Relaxed structures from a DFT study of the Al vacancy on Al/Lu-terminated L12 Al3Lu(100)

They can include metastable forms and reference structures, such as a clean host or a free molecule. Learned potentials proposed many of the starting structures, and made any amorphous part.

A slab (Al55Lu24), relaxed in r2SCAN with the first 32 atoms held:
79
Lattice="8.3198 -8.3198 0 8.3198 8.3198 0 0 0 23" pbc="T T F"
Al 6.24 -6.24 6.5
Lu 4.16 -4.16 6.5
Lu 8.32 -4.16 6.5
Al 2.08 -2.08 6.5
Al 6.24 -2.08 6.5
Al 10.4 -2.08 6.5
Lu 0 0 6.5
Lu 4.16 0 6.5
Lu 8.32 0 6.5
Lu 12.48 0 6.5
Al 2.08 2.08 6.5
Al 6.24 2.08 6.5
Al 10.4 2.08 6.5
Lu 4.16 4.16 6.5
Lu 8.32 4.16 6.5
Al 6.24 6.24 6.5
Al 8.32 -6.24 8.58
Al 6.24 -4.16 8.58
Al 10.4 -4.16 8.58
Al 4.16 -2.08 8.58
Al 8.32 -2.08 8.58
Al 12.48 -2.08 8.58
Al 2.08 0 8.58
Al 6.24 0 8.58
Al 10.4 0 8.58
Al 14.56 0 8.58
Al 4.16 2.08 8.58
Al 8.32 2.08 8.58
Al 12.48 2.08 8.58
Al 6.24 4.16 8.58
Al 10.4 4.16 8.58
Al 8.32 6.24 8.58
Al 6.26 -6.241 10.702
Lu 4.165 -4.162 10.694
Lu 8.329 -4.151 10.671
Lu 12.462 -4.165 10.7
Al 2.082 -2.083 10.7
Al 6.23 -2.076 10.715
Al 10.405 -2.077 10.715
Lu 0.011 -0.01 10.686
Lu 4.143 0.005 10.695
Lu 8.32 0.01 10.683
Lu 12.485 0.002 10.678
Al 2.075 2.074 10.731
Al 6.224 2.086 10.709
Al 10.411 2.089 10.721
Lu 8.322 4.149 10.673
Al 6.238 6.23 10.709
Al 8.312 6.173 12.743
Al 8.363 -6.205 12.846
Al 6.274 -4.193 12.774
Al 4.115 -2.087 12.833
Al 8.343 -2.054 12.766
Al 12.488 -2.072 12.807
Al 6.226 0.035 12.783
Al 10.412 0.026 12.794
Al 14.547 0.011 12.784
Al 8.335 2.088 12.796
Al 12.524 2.065 12.787
Al 6.225 4.165 12.798
Al 10.422 4.198 12.844
Al 10.385 -4.223 12.9
Al 2.092 0.018 12.915
Al 4.06 2.087 12.898
Al 6.194 -2.045 14.641
Al 8.281 8.027 14.647
Al 10.433 -2.041 14.704
Al 6.239 2.103 14.72
Al 10.417 2.122 14.704
Al 6.272 6.265 14.72
Al 6.57 -6.381 14.895
Lu 4.31 -4.275 14.947
Lu 8.317 0.012 14.937
Lu 8.314 4.163 14.93
Lu 12.532 -4.099 15.01
Lu 8.238 -3.957 14.968
Lu 4.235 -0.028 14.979
Lu 12.493 0.051 14.965
Lu 10.074 -6.411 15.338

A slab (Al55Lu24), relaxed in r2SCAN with the first 32 atoms held:
79
Lattice="8.3198 -8.3198 0 8.3198 8.3198 0 0 0 23" pbc="T T F"
Al 6.24 -6.24 6.5
Lu 4.16 -4.16 6.5
Lu 8.32 -4.16 6.5
Al 2.08 -2.08 6.5
Al 6.24 -2.08 6.5
Al 10.4 -2.08 6.5
Lu 0 0 6.5
Lu 4.16 0 6.5
Lu 8.32 0 6.5
Lu 12.48 0 6.5
Al 2.08 2.08 6.5
Al 6.24 2.08 6.5
Al 10.4 2.08 6.5
Lu 4.16 4.16 6.5
Lu 8.32 4.16 6.5
Al 6.24 6.24 6.5
Al 8.32 -6.24 8.58
Al 6.24 -4.16 8.58
Al 10.4 -4.16 8.58
Al 4.16 -2.08 8.58
Al 8.32 -2.08 8.58
Al 12.48 -2.08 8.58
Al 2.08 0 8.58
Al 6.24 0 8.58
Al 10.4 0 8.58
Al 14.56 0 8.58
Al 4.16 2.08 8.58
Al 8.32 2.08 8.58
Al 12.48 2.08 8.58
Al 6.24 4.16 8.58
Al 10.4 4.16 8.58
Al 8.32 6.24 8.58
Lu 4.155 0 10.648
Al 6.252 -6.23 10.717
Lu 8.33 -4.153 10.695
Lu 12.474 -4.154 10.693
Al 2.081 -2.069 10.727
Al 6.222 -2.082 10.716
Al 10.401 -2.083 10.733
Lu 8.312 0 10.686
Lu 12.487 0 10.675
Lu 16.635 0 10.654
Al 2.081 2.068 10.726
Al 6.222 2.082 10.716
Al 10.401 2.082 10.733
Lu 8.33 4.152 10.695
Lu 12.474 4.154 10.693
Al 6.252 6.23 10.717
Al 6.247 -4.147 12.815
Al 8.279 -2.058 12.808
Al 12.514 -2.068 12.788
Al 2.09 -0.001 12.835
Al 6.154 0 12.845
Al 10.404 0 12.785
Al 14.567 0 12.758
Al 8.279 2.057 12.809
Al 12.514 2.068 12.788
Al 6.246 4.146 12.815
Al 8.399 -6.216 12.858
Al 10.414 -4.256 12.911
Al 4.113 -2.055 12.862
Al 4.113 2.055 12.862
Al 10.414 4.256 12.911
Al 8.399 6.215 12.858
Al 10.412 -2.055 14.672
Al 16.512 -0.001 14.675
Al 10.412 2.055 14.673
Al 6.386 -6.29 14.768
Al 6.009 -1.929 14.827
Al 6.008 1.927 14.828
Al 6.384 6.288 14.767
Lu 12.507 0 14.945
Lu 8.249 -3.997 15.017
Lu 12.568 -4.027 14.986
Lu 8.318 -0.001 14.963
Lu 8.248 3.996 15.016
Lu 12.569 4.027 14.986
Lu 2.183 -1.739 15.288
Lu 2.183 1.738 15.288

A slab (Al55Lu24), relaxed in r2SCAN with the first 32 atoms held:
79
Lattice="8.3198 -8.3198 0 8.3198 8.3198 0 0 0 23" pbc="T T F"
Al 6.24 -6.24 6.5
Lu 4.16 -4.16 6.5
Lu 8.32 -4.16 6.5
Al 2.08 -2.08 6.5
Al 6.24 -2.08 6.5
Al 10.4 -2.08 6.5
Lu 0 0 6.5
Lu 4.16 0 6.5
Lu 8.32 0 6.5
Lu 12.48 0 6.5
Al 2.08 2.08 6.5
Al 6.24 2.08 6.5
Al 10.4 2.08 6.5
Lu 4.16 4.16 6.5
Lu 8.32 4.16 6.5
Al 6.24 6.24 6.5
Al 8.32 -6.24 8.58
Al 6.24 -4.16 8.58
Al 10.4 -4.16 8.58
Al 4.16 -2.08 8.58
Al 8.32 -2.08 8.58
Al 12.48 -2.08 8.58
Al 2.08 0 8.58
Al 6.24 0 8.58
Al 10.4 0 8.58
Al 14.56 0 8.58
Al 4.16 2.08 8.58
Al 8.32 2.08 8.58
Al 12.48 2.08 8.58
Al 6.24 4.16 8.58
Al 10.4 4.16 8.58
Al 8.32 6.24 8.58
Al 6.246 -6.24 10.713
Lu 4.16 -4.16 10.688
Lu 8.321 -4.162 10.69
Al 2.08 -2.074 10.713
Al 6.24 -2.08 10.696
Al 10.4 -2.086 10.713
Lu 0.001 0.001 10.69
Lu 4.158 0.001 10.69
Lu 8.32 0 10.688
Lu 12.48 0 10.688
Al 2.08 2.08 10.668
Al 6.234 2.08 10.713
Al 10.4 2.08 10.701
Lu 4.159 4.159 10.69
Lu 8.319 4.16 10.688
Al 6.24 6.24 10.696
Al 8.345 -6.24 12.83
Al 6.238 -4.156 12.806
Al 10.4 -4.186 12.829
Al 4.163 -2.082 12.806
Al 8.316 -2.078 12.806
Al 12.483 -2.078 12.806
Al 2.079 0.025 12.83
Al 6.242 -0.004 12.806
Al 10.399 0.003 12.806
Al 14.558 -0.004 12.806
Al 4.134 2.08 12.829
Al 8.323 2.08 12.806
Al 12.477 2.08 12.806
Al 6.242 4.163 12.806
Al 10.4 4.157 12.806
Al 8.316 6.238 12.806
Al 6.263 -6.24 14.713
Al 2.08 -2.057 14.713
Al 6.24 -2.08 14.738
Al 10.399 -2.103 14.713
Al 6.217 2.08 14.713
Al 10.4 2.08 14.72
Al 6.239 6.239 14.737
Lu 4.161 -4.159 14.961
Lu 8.321 -4.161 14.952
Lu 0.001 0 14.954
Lu 4.159 0.001 14.952
Lu 8.318 -0.001 14.961
Lu 12.481 -0.001 14.961
Lu 4.159 4.159 14.953
Lu 8.318 4.161 14.962
